Relaxed crystal structures

MnNiAs (P4/nmm), relaxed in r2SCAN+rVV10:
{"group": "P4/nmm", "origin": 2, "cell": {"a": 3.731, "c": 5.927}, "sites": [["Mn", "2c", 0.25, 0.25, 0.3305], ["Ni", "2a", 0.75, 0.25, 0], ["As", "2c", 0.25, 0.25, 0.7475]]}

MnNiAs (Pnma), relaxed in r2SCAN+rVV10:
{"group": "Pnma", "cell": {"a": 6.232, "b": 3.796, "c": 6.938}, "sites": [["Mn", "4c", 0.022, 0.25, 0.1814], ["Ni", "4c", 0.138, 0.25, 0.5563], ["As", "4c", 0.7605, 0.25, 0.624]]}

MnNiGe (P4/nmm), relaxed in r2SCAN+rVV10:
{"group": "P4/nmm", "origin": 2, "cell": {"a": 3.603, "c": 6.088}, "sites": [["Mn", "2c", 0.25, 0.25, 0.334], ["Ni", "2a", 0.75, 0.25, 0], ["Ge", "2c", 0.25, 0.25, 0.7431]]}

MnNiSi (P4/nmm), relaxed in r2SCAN+rVV10:
{"group": "P4/nmm", "origin": 2, "cell": {"a": 3.466, "c": 6.005}, "sites": [["Mn", "2c", 0.25, 0.25, 0.3505], ["Ni", "2a", 0.75, 0.25, 0], ["Si", "2c", 0.25, 0.25, 0.749]]}

MnBeSi (P4/nmm), relaxed in r2SCAN+rVV10:
{"group": "P4/nmm", "origin": 2, "cell": {"a": 3.387, "c": 5.8}, "sites": [["Mn", "2c", 0.25, 0.25, 0.3258], ["Be", "2a", 0.75, 0.25, 0], ["Si", "2c", 0.25, 0.25, 0.7262]]}

MnNiAs (P-62m), relaxed in r2SCAN+rVV10:
{"group": "P-62m", "cell": {"a": 6.167, "c": 3.684}, "sites": [["Mn", "3g", 0.586, 0, 0.5], ["Ni", "3f", 0.2501, 0, 0], ["As", "2c", "1/3", "2/3", 0], ["As", "1b", 0, 0, 0.5]]}
